Relaxed structures from a DFT study of Ca on W's site in W (Im-3m)

They can include metastable forms and reference structures, such as a clean host or a free molecule. Learned potentials proposed many of the starting structures, and made any amorphous part.

A periodic cell (CaW215), relaxed in r2SCAN:
216
Lattice="-9.507 9.507 9.507 9.507 -9.507 9.507 9.507 9.507 -9.507" pbc="T T T"
W 7.882 7.882 -7.882
W 6.34 6.34 -6.34
W 9.507 6.329 -6.329
W 6.329 9.507 -6.329
W 4.753 4.753 -4.753
W 7.924 4.754 -4.754
W 11.09 4.754 -4.754
W 4.754 7.924 -4.754
W 4.754 11.09 -4.754
W 7.922 7.922 -4.738
W 3.167 3.167 -3.167
W 6.336 3.169 -3.169
W 9.507 3.168 -3.168
W 12.678 3.169 -3.169
W 3.169 6.336 -3.169
W 6.338 6.338 -3.171
W 9.507 6.337 -3.165
W 3.168 9.507 -3.168
W 6.337 9.507 -3.165
W 3.169 12.678 -3.169
W 1.625 1.625 -1.625
W 4.769 1.585 -1.585
W 7.926 1.585 -1.585
W 11.088 1.585 -1.585
W 14.245 1.585 -1.585
W 1.585 4.769 -1.585
W 4.753 4.753 -1.583
W 7.922 4.753 -1.585
W 11.092 4.753 -1.585
W 1.585 7.926 -1.585
W 4.753 7.922 -1.585
W 7.922 7.922 -1.581
W 1.585 11.088 -1.585
W 4.753 11.092 -1.585
W 1.585 14.245 -1.585
Ca 0 0 0
W 3.179 0 0
W 6.343 0 0
W 9.507 0 0
W 12.67 0 0
W 15.835 0 0
W 0 3.179 0
W 3.178 3.178 0
W 6.342 3.17 0
W 9.507 3.17 0
W 12.672 3.17 0
W 0 6.343 0
W 3.17 6.342 0
W 6.338 6.338 0
W 9.507 6.337 0
W 0 9.507 0
W 3.17 9.507 0
W 6.337 9.507 0
W 0 12.67 0
W 3.17 12.672 0
W 0 15.835 0
W 1.625 -1.625 1.625
W 4.769 -1.585 1.585
W 7.926 -1.585 1.585
W 11.088 -1.585 1.585
W 14.245 -1.585 1.585
W -1.625 1.625 1.625
W 1.625 1.625 1.625
W 4.769 1.585 1.585
W 7.926 1.585 1.585
W 11.088 1.585 1.585
W 14.245 1.585 1.585
W -1.585 4.769 1.585
W 1.585 4.769 1.585
W 4.753 4.753 1.583
W 7.922 4.753 1.585
W 11.092 4.753 1.585
W -1.585 7.926 1.585
W 1.585 7.926 1.585
W 4.753 7.922 1.585
W 7.922 7.922 1.581
W -1.585 11.088 1.585
W 1.585 11.088 1.585
W 4.753 11.092 1.585
W -1.585 14.245 1.585
W 1.585 14.245 1.585
W 3.167 -3.167 3.167
W 6.336 -3.169 3.169
W 9.507 -3.168 3.168
W 12.678 -3.169 3.169
W 0 0 3.179
W 3.178 0 3.178
W 6.342 0 3.17
W 9.507 0 3.17
W 12.672 0 3.17
W -3.167 3.167 3.167
W 0 3.178 3.178
W 3.167 3.167 3.167
W 6.336 3.169 3.169
W 9.507 3.168 3.168
W 12.678 3.169 3.169
W -3.169 6.336 3.169
W 0 6.342 3.17
W 3.169 6.336 3.169
W 6.338 6.338 3.171
W 9.507 6.337 3.165
W -3.168 9.507 3.168
W 0 9.507 3.17
W 3.168 9.507 3.168
W 6.337 9.507 3.165
W -3.169 12.678 3.169
W 0 12.672 3.17
W 3.169 12.678 3.169
W 7.922 7.922 4.738
W 4.753 -4.753 4.753
W 7.924 -4.754 4.754
W 11.09 -4.754 4.754
W 1.585 -1.585 4.769
W 4.753 -1.583 4.753
W 7.922 -1.585 4.753
W 11.092 -1.585 4.753
W -1.585 1.585 4.769
W 1.585 1.585 4.769
W 4.753 1.583 4.753
W 7.922 1.585 4.753
W 11.092 1.585 4.753
W -4.753 4.753 4.753
W -1.583 4.753 4.753
W 1.583 4.753 4.753
W 4.753 4.753 4.753
W 7.924 4.754 4.754
W 11.09 4.754 4.754
W -4.754 7.924 4.754
W -1.585 7.922 4.753
W 1.585 7.922 4.753
W 4.754 7.924 4.754
W -4.754 11.09 4.754
W -1.585 11.092 4.753
W 1.585 11.092 4.753
W 4.754 11.09 4.754
W 6.34 -6.34 6.34
W 9.507 -6.329 6.329
W 3.169 -3.169 6.336
W 6.338 -3.171 6.338
W 9.507 -3.165 6.337
W 0 0 6.343
W 3.17 0 6.342
W 6.338 0 6.338
W 9.507 0 6.337
W -3.169 3.169 6.336
W 0 3.17 6.342
W 3.169 3.169 6.336
W 6.338 3.171 6.338
W 9.507 3.165 6.337
W -6.34 6.34 6.34
W -3.171 6.338 6.338
W 0 6.338 6.338
W 3.171 6.338 6.338
W 6.34 6.34 6.34
W 9.507 6.329 6.329
W -6.329 9.507 6.329
W -3.165 9.507 6.337
W 0 9.507 6.337
W 3.165 9.507 6.337
W 6.329 9.507 6.329
W 7.882 -7.882 7.882
W 4.754 -4.754 7.924
W 7.922 -4.738 7.922
W 1.585 -1.585 7.926
W 4.753 -1.585 7.922
W 7.922 -1.581 7.922
W -1.585 1.585 7.926
W 1.585 1.585 7.926
W 4.753 1.585 7.922
W 7.922 1.581 7.922
W 7.922 4.738 7.922
W -4.754 4.754 7.924
W -1.585 4.753 7.922
W 1.585 4.753 7.922
W 4.754 4.754 7.924
W -7.882 7.882 7.882
W -4.738 7.922 7.922
W -1.581 7.922 7.922
W 1.581 7.922 7.922
W 4.738 7.922 7.922
W 7.882 7.882 7.882
W 6.329 -6.329 9.507
W 3.168 -3.168 9.507
W 6.337 -3.165 9.507
W 0 0 9.507
W 3.17 0 9.507
W 6.337 0 9.507
W -3.168 3.168 9.507
W 0 3.17 9.507
W 3.168 3.168 9.507
W 6.337 3.165 9.507
W -6.329 6.329 9.507
W -3.165 6.337 9.507
W 0 6.337 9.507
W 3.165 6.337 9.507
W 6.329 6.329 9.507
W 4.754 -4.754 11.09
W 1.585 -1.585 11.088
W 4.753 -1.585 11.092
W -1.585 1.585 11.088
W 1.585 1.585 11.088
W 4.753 1.585 11.092
W -4.754 4.754 11.09
W -1.585 4.753 11.092
W 1.585 4.753 11.092
W 4.754 4.754 11.09
W 3.169 -3.169 12.678
W 0 0 12.67
W 3.17 0 12.672
W -3.169 3.169 12.678
W 0 3.17 12.672
W 3.169 3.169 12.678
W 1.585 -1.585 14.245
W -1.585 1.585 14.245
W 1.585 1.585 14.245
W 0 0 15.835
